Relaxed surfaces of ScTi2Sn (Cmcm)

Miller indices refer to the conventional cell with roughly a = 4.0 Å, b = 19.4 Å, c = 4.0 Å. A slab's termination, or an adsorbate's site, needn't be the most stable one. Unless it was free, the lattice is the bulk crystal's, which may come from another functional.

A (010) slab (4 Sc, 4 Sn and 8 Ti atoms), relaxed in PBEsol:
16
Lattice="4.0468 0 0 0 4.0234 0 0 0 32.0633" pbc="T T F"
Sc 0 3.018 7.62
Sn 2.023 1.006 7.967
Ti 0 1.006 10.145
Ti 2.023 3.018 10.17
Ti 2.023 1.006 12.107
Ti 0 3.018 12.149
Sn 2.023 3.018 14.25
Sc 0 1.006 14.844
Sc 2.023 3.018 17.219
Sn 0 1.006 17.814
Ti 2.023 1.006 19.914
Ti 0 3.018 19.956
Ti 0 1.006 21.893
Ti 2.023 3.018 21.918
Sn 0 3.018 24.097
Sc 2.023 1.006 24.444

A (131) slab (8 Sc, 8 Sn and 16 Ti atoms), relaxed in PBEsol:
32
Lattice="5.7066 0 0 1.4018 10.6656 0 0 0 24.1695" pbc="T T F"
Sn 2.215 0.182 7.284
Sc 5.064 0.735 7.818
Ti 2.173 8.464 8.074
Ti 5.07 8.46 8.087
Sc 2.191 2.871 8.63
Sn 5.042 3.597 8.584
Ti 3.595 6.11 8.571
Ti 6.492 6.1 8.566
Sn 6.463 9.783 10.202
Sc 3.609 10.318 10.256
Ti 2.168 7.3 10.617
Ti 5.048 7.287 10.597
Ti 0.759 4.89 11.016
Ti 3.624 4.907 11.017
Sc 5.047 1.905 11.086
Sn 2.192 2.358 11.445
Sn 3.614 8.668 12.724
Sc 6.465 9.122 13.083
Ti 2.182 6.12 13.152
Ti 5.047 6.137 13.153
Ti 0.758 3.739 13.572
Ti 3.638 3.727 13.552
Sc 2.197 0.709 13.914
Sn 5.049 1.244 13.968
Sc 3.615 8.156 15.54
Ti 2.211 4.916 15.599
Ti 5.02 4.926 15.604
Sn 6.471 7.429 15.585
Ti 0.736 2.566 16.083
Ti 3.633 2.563 16.096
Sc 6.449 10.291 16.351
Sn 2.189 0.179 16.886

A (111) slab (8 Sc, 8 Sn and 16 Ti atoms), relaxed in PBEsol:
32
Lattice="5.7066 0 0 -1.4349 9.8728 0 0 0 25.0684" pbc="T T F"
Ti 0.646 8.619 7.701
Ti 3.635 8.645 7.682
Sn 5.035 2.338 7.862
Sc 2.183 3.057 8.235
Sn 2.175 6.169 8.26
Sc -0.681 5.489 8.447
Ti 3.598 0.302 9.297
Ti 0.746 0.351 9.355
Ti 0.764 7.974 10.298
Ti 3.62 7.955 10.277
Sc 5.041 2.744 10.913
Sn 2.196 2.205 10.994
Sc 2.194 5.118 11.122
Sn -0.66 5.642 11.343
Ti -0.669 9.723 12.042
Ti 2.184 9.732 12.008
Ti 3.605 7.548 13.027
Ti 0.751 7.54 13.061
Sn 5.031 1.757 13.726
Sc 2.177 2.281 13.947
Sn 2.175 5.194 14.075
Sc -0.67 4.655 14.156
Ti -0.684 9.317 14.791
Ti 2.172 9.298 14.77
Ti 3.625 7.048 15.713
Ti 0.773 7.097 15.772
Sc 5.052 1.91 16.621
Sn 2.196 1.23 16.808
Sc 2.188 4.342 16.834
Sn -0.664 5.061 17.206
Ti -0.699 8.627 17.387
Ti 2.29 8.653 17.367

A (151) slab (10 Sc, 10 Sn and 20 Ti atoms), relaxed in PBEsol:
40
Lattice="5.7066 0 0 -1.468 12.0962 0 0 0 25.0211" pbc="T T F"
Sc 3.57 11.81 7.546
Sn 2.182 0.036 7.653
Sn 0.758 7.395 7.792
Ti 0.72 2.515 8.074
Ti 3.662 2.495 8.075
Ti 2.204 4.903 8.077
Ti 5.02 4.903 8.071
Sc 3.604 7.81 8.431
Sc 0.749 9.81 9.543
Sn 3.601 10.336 9.998
Ti 0.776 0.804 10.237
Ti 3.636 0.784 10.219
Ti 2.203 3.209 10.308
Ti 5.036 3.231 10.352
Sn 3.611 5.742 10.408
Sc 0.758 6.228 10.611
Sc 3.607 8.206 11.973
Sn 0.751 8.64 12.293
Ti -0.683 11.186 12.464
Ti 2.18 11.207 12.464
Ti 2.217 1.547 12.558
Ti 5.06 1.526 12.557
Sn 0.783 4.093 12.728
Sc 3.633 4.527 13.048
Sc 0.776 6.505 14.41
Sn 3.63 6.991 14.614
Ti -0.669 9.524 14.713
Ti 2.204 9.502 14.669
Ti 0.758 11.929 14.784
Ti 3.605 11.95 14.802
Sn 3.64 2.397 15.023
Sc 0.786 2.923 15.478
Sc 3.636 4.923 16.59
Ti -0.67 7.83 16.944
Ti 0.814 10.218 16.947
Ti 3.579 10.238 16.947
Ti 2.22 7.83 16.95
Sn 0.776 5.338 17.229
Sn 0.82 0.601 17.368
Sc 3.67 0.923 17.475

A (001) slab (6 Sc, 6 Sn and 12 Ti atoms), relaxed in PBEsol:
24
Lattice="4.0468 0 0 2.0234 9.7692 0 0 0 24.9586" pbc="T T F"
Sn 4.047 6.702 7.307
Sc 4.047 3.636 7.534
Ti 2.023 8.647 7.638
Ti 2.023 0.942 7.652
Sc 2.023 6.101 9.385
Ti 4.047 1.016 9.509
Sn 2.023 3.129 9.472
Ti 4.047 8.759 9.498
Ti 2.023 0.988 11.488
Sc 4.047 3.717 11.481
Sn 4.047 6.646 11.472
Ti 2.023 8.772 11.5
Ti 4.047 0.997 13.459
Sn 2.023 3.123 13.486
Sc 2.023 6.052 13.477
Ti 4.047 8.781 13.471
Ti 2.023 8.753 15.45
Ti 2.023 1.01 15.461
Sn 4.047 6.64 15.487
Sc 4.047 3.668 15.573
Ti 4.047 1.122 17.32
Ti 4.047 8.828 17.307
Sc 2.023 6.133 17.425
Sn 2.023 3.067 17.651

A (023) slab (16 Sc, 16 Sn and 32 Ti atoms), relaxed in PBEsol:
64
Lattice="4.0468 0 0 2.0234 29.5825 0 0 0 26.5169" pbc="T T F"
Sc 4.047 4.052 7.6
Sn 4.047 6.919 7.634
Ti 2.023 8.699 8.343
Ti 4.047 10.664 8.732
Sn 2.023 2.517 8.838
Ti 4.047 28.089 8.857
Sc 2.023 13.215 9.01
Ti 4.047 0.546 9.073
Sn 2.023 16.241 9.34
Sc 2.023 5.776 9.556
Ti 4.047 18.056 9.948
Sn 4.047 25.62 10.126
Ti 4.047 8.407 10.191
Ti 2.023 20.041 10.209
Sc 4.047 22.572 10.273
Ti 2.023 10.387 10.572
Ti 2.023 27.835 10.584
Ti 2.023 0.286 10.855
Sn 4.047 12.473 10.892
Sc 4.047 3.003 11.01
Sc 4.047 15.361 11.342
Sn 4.047 5.921 11.673
Ti 2.023 17.914 11.833
Ti 2.023 8.026 12.125
Ti 4.047 19.927 12.065
Sn 2.023 22.019 12.228
Sc 2.023 24.928 12.209
Ti 4.047 10.013 12.489
Ti 4.047 27.57 12.465
Ti 4.047 0.03 12.749
Sn 2.023 2.173 13.01
Sc 2.023 12.699 12.98
Sc 2.023 5.016 13.537
Sn 2.023 15.543 13.507
Ti 4.047 17.686 13.768
Ti 4.047 7.702 14.028
Ti 2.023 19.728 14.052
Sc 4.047 22.37 14.307
Sn 4.047 25.279 14.288
Ti 2.023 9.69 14.392
Ti 2.023 27.371 14.452
Ti 4.047 29.384 14.684
Sn 4.047 11.794 14.844
Sc 4.047 2.354 15.175
Sc 4.047 14.713 15.507
Sn 4.047 5.242 15.625
Ti 2.023 17.429 15.662
Ti 2.023 7.328 15.945
Ti 4.047 19.463 15.933
Sc 2.023 24.725 16.244
Ti 4.047 9.308 16.326
Ti 4.047 27.257 16.308
Sn 2.023 21.677 16.391
Ti 2.023 29.241 16.569
Sc 2.023 11.939 16.961
Sn 2.023 1.474 17.176
Ti 4.047 17.169 17.444
Sc 2.023 4.5 17.507
Sn 2.023 15.198 17.678
Ti 2.023 19.208 17.66
Ti 4.047 7.051 17.785
Ti 2.023 9.017 18.174
Sn 4.047 10.796 18.882
Sc 4.047 13.663 18.917

A (311) slab (18 Sc, 18 Sn and 36 Ti atoms), relaxed in PBEsol:
72
Lattice="10.7573 0 0 -5.4816 11.586 0 0 0 26.231" pbc="T T F"
Sc 5.066 4.447 7.346
Sn 1.829 0.876 7.414
Ti 1.984 5.833 8.003
Ti 9.882 0.091 8.145
Sn 1.728 10.82 8.378
Ti 2.693 3.34 8.543
Sn 6.681 6.501 8.546
Ti 5.55 9.192 8.524
Sc -1.37 5.08 8.713
Sc 4.461 0.383 8.788
Ti 2.937 8.298 9.052
Ti 0.168 2.259 9.307
Sn 0.192 7.353 9.528
Ti 4.01 5.719 9.599
Sc 7.849 1.658 9.85
Sn 5.167 2.978 9.849
Ti -4.198 11.284 9.861
Sc -2.542 8.462 10.023
Ti 1.364 4.674 10.403
Ti 3.977 10.42 10.443
Ti 5.132 7.918 10.847
Ti 2.439 2.087 10.911
Sc 0.822 9.82 11.015
Sn -1.354 3.731 11.197
Sc 6.787 5.048 11.167
Sn -1.85 10.953 11.393
Ti 2.488 7.023 11.457
Ti -0.15 1.072 11.741
Ti 3.605 4.388 12.002
Sc -0.708 6.363 12.253
Ti -4.582 10.093 12.291
Sc 5.295 1.523 12.424
Sn 7.909 0.236 12.457
Sn -3.372 7.487 12.66
Ti 0.974 3.433 12.872
Ti 3.628 9.189 12.936
Ti 4.693 6.665 13.295
Ti 2.07 0.835 13.359
Sn 0.935 8.366 13.571
Sc 8.507 2.744 13.807
Sn 5.894 4.032 13.774
Ti 2.145 5.76 13.94
Sc -1.729 9.491 13.978
Ti 4.716 11.465 14.229
Ti 3.194 3.195 14.49
Sn -0.587 4.901 14.838
Ti 5.832 8.831 14.774
Sn 4.399 0.537 15.034
Sc 1.534 10.806 15.064
Sc 7.498 6.034 15.216
Ti 0.606 2.181 15.32
Ti 3.189 7.936 15.384
Ti 4.343 5.434 15.788
Ti -3.801 11.18 15.828
Sc 0.105 7.391 16.208
Sn 8.635 1.289 16.382
Sc 5.953 2.609 16.381
Ti 1.762 4.57 16.37
Ti 4.311 10.135 16.632
Sn -2.629 8.5 16.703
Ti 2.877 2.008 16.924
Ti 5.383 7.556 17.179
Sc -1.416 3.885 17.443
Sc -1.067 10.774 17.518
Ti 0.352 0.927 17.688
Ti 2.77 6.662 17.707
Sn 1.639 9.352 17.685
Sn 6.592 5.033 17.853
Ti 3.92 4.176 18.086
Ti -4.421 10.021 18.228
Sn 1.215 3.391 18.817
Sc 3.255 11.407 18.885

A (110) slab (6 Sc, 6 Sn and 12 Ti atoms), relaxed in PBEsol with the first 8 atoms held:
24
Lattice="4.0234 0 0 0 9.9765 0 0 0 26.1861" pbc="T T F"
Sn 1.006 4.27 11.413
Ti 3.018 2.176 11.846
Ti 1.006 0.286 12.238
Sn 3.018 8.168 12.672
Sc 3.018 5.262 13.274
Ti 1.006 2.613 13.822
Ti 3.018 0.67 14.225
Sc 1.006 7.998 14.773
Sn 1.006 3.139 7.313
Ti 3.018 1.442 8.088
Ti 1.006 9.393 8.485
Sn 3.018 7.403 8.575
Sc 3.018 4.361 9.179
Ti 1.006 1.805 9.924
Ti 3.018 9.79 10.309
Sc 1.006 7.185 10.721
Sn 1.006 5.128 15.382
Ti 3.018 3.018 15.74
Ti 1.006 1.022 16.129
Sn 3.018 8.884 16.747
Sc 3.018 5.887 17.308
Ti 1.006 3.384 17.606
Ti 3.018 1.508 17.908
Sc 1.006 9.604 18.776

A (351) slab (18 Sc, 18 Sn and 36 Ti atoms), relaxed in PBEsol:
72
Lattice="10.7573 0 0 -3.7533 12.1648 0 0 0 26.5785" pbc="T T F"
Sc 3.162 1.781 7.802
Sn -1.043 11.198 8.231
Sn 5.794 2.768 8.36
Ti 0.161 0.317 8.707
Ti -1.784 6.329 8.728
Ti 6.596 7.675 8.743
Ti 8.249 1.427 8.793
Sc 1.369 5.59 8.937
Sc 5.46 0.021 9.396
Sn 4.193 6.328 9.373
Sn 1.204 2.796 9.551
Ti 6.848 5.095 9.742
Ti 5.035 11.115 9.658
Ti 9.372 3.896 9.837
Sc -0.184 8.921 9.84
Ti 7.597 10.023 9.801
Sn 2.672 9.675 10.491
Sc 3.968 3.581 10.582
Ti 9.783 1.314 10.949
Ti 7.2 2.545 10.95
Ti 5.376 8.601 10.897
Sc 2.23 0.362 10.967
Sn -0.253 6.313 11.108
Ti 7.874 7.457 11.068
Sc 2.525 7.052 11.769
Sn 4.888 1.166 11.994
Ti 3.867 12.125 12.009
Ti 5.657 6.097 12.079
Ti 6.408 10.935 12.085
Ti 8.237 4.893 12.168
Sn -1.654 9.827 12.209
Sc 0.718 3.851 12.302
Sc 1.081 10.55 12.849
Sn 3.359 4.698 13.228
Ti 4.192 9.571 13.171
Ti 8.649 2.301 13.306
Ti 6.067 3.539 13.272
Sn 0.6 1.143 13.35
Ti 6.771 8.434 13.408
Sc -0.875 7.455 13.729
Sc 3.241 1.99 14.276
Ti 6.479 0.947 14.411
Sn 1.86 8.179 14.37
Ti 4.555 7.07 14.494
Ti 5.306 11.908 14.499
Sn -0.929 4.674 14.585
Ti 7.096 5.88 14.57
Sc -2.319 10.953 14.81
Ti 3.089 10.548 15.511
Sn 0.458 11.692 15.471
Ti 7.516 3.295 15.629
Ti 4.934 4.527 15.63
Sc 1.729 5.478 15.611
Ti 5.587 9.405 15.681
Sc -0.009 2.259 15.996
Sn -2.467 8.33 16.088
Ti 5.344 1.944 16.741
Sc 0.39 9.084 16.739
Ti 7.869 0.745 16.836
Ti 3.366 7.982 16.778
Ti 5.928 6.89 16.92
Sn 2.755 3.044 17.028
Sc -1.5 5.819 17.183
Sn 6.77 11.677 17.206
Sc 2.59 0.25 17.642
Ti 6.467 4.413 17.785
Ti 4.367 10.33 17.836
Ti 3.798 5.523 17.872
Ti 1.989 11.676 17.85
Sn 8.923 3.072 18.219
Sn 1.249 6.807 18.347
Sc 0.797 4.06 18.777

A (152) slab (14 Sc, 14 Sn and 28 Ti atoms), relaxed in PBEsol:
56
Lattice="9.0385 0 0 -0.0209 10.7573 0 0 0 26.528" pbc="T T F"
Sc 0.722 7.777 7.801
Sn 3.332 8.788 7.798
Ti 8.764 2.363 8.269
Ti 1.703 0.308 8.444
Sn 0.437 5.032 8.527
Ti 4.171 0.578 8.851
Ti 2.298 2.781 8.872
Sc 3.126 6.13 9.295
Sc 5.802 8.548 9.263
Sn 8.471 9.649 9.446
Ti 4.923 3.162 9.703
Ti 6.685 1.031 9.809
Sn 5.904 5.786 10.115
Ti 7.7 3.544 10.439
Ti 0.387 1.384 10.598
Sc 2.198 9.269 10.648
Sc 8.586 6.82 10.806
Ti 3.123 1.686 11.241
Ti 1.338 3.911 11.187
Sn 4.866 10.197 11.402
Ti 4.013 4.28 12.02
Sn 2.213 6.609 11.952
Ti 5.808 2.13 12.103
Sc 7.621 10.046 12.338
Sc 4.957 7.456 12.406
Ti 6.741 4.682 12.843
Ti 8.533 2.508 12.934
Sn 1.32 0.154 12.998
Sn 7.635 7.388 13.53
Ti 0.422 5.034 13.594
Ti 2.214 2.86 13.685
Sc 3.998 0.086 14.122
Sc 1.313 8.253 14.19
Ti 3.148 5.412 14.425
Ti 4.942 3.262 14.508
Sn 6.742 0.933 14.576
Sn 4.068 8.102 15.126
Ti 7.617 3.63 15.341
Ti 5.832 5.856 15.287
Sc 0.369 0.722 15.722
Ti 8.568 6.158 15.93
Sc 6.736 9.03 15.88
Ti 1.255 3.998 16.089
Sn 3.051 1.755 16.413
Ti 2.27 6.51 16.719
Ti 4.032 4.38 16.825
Sn 0.463 8.65 17.082
Sc 5.829 1.412 17.233
Sc 3.132 9.751 17.265
Ti 6.657 4.761 17.656
Ti 4.784 6.964 17.677
Sn 8.518 2.51 18.001
Ti 7.252 7.233 18.084
Ti 0.191 5.179 18.259
Sn 5.603 9.511 18.73
Sc 8.212 10.522 18.727
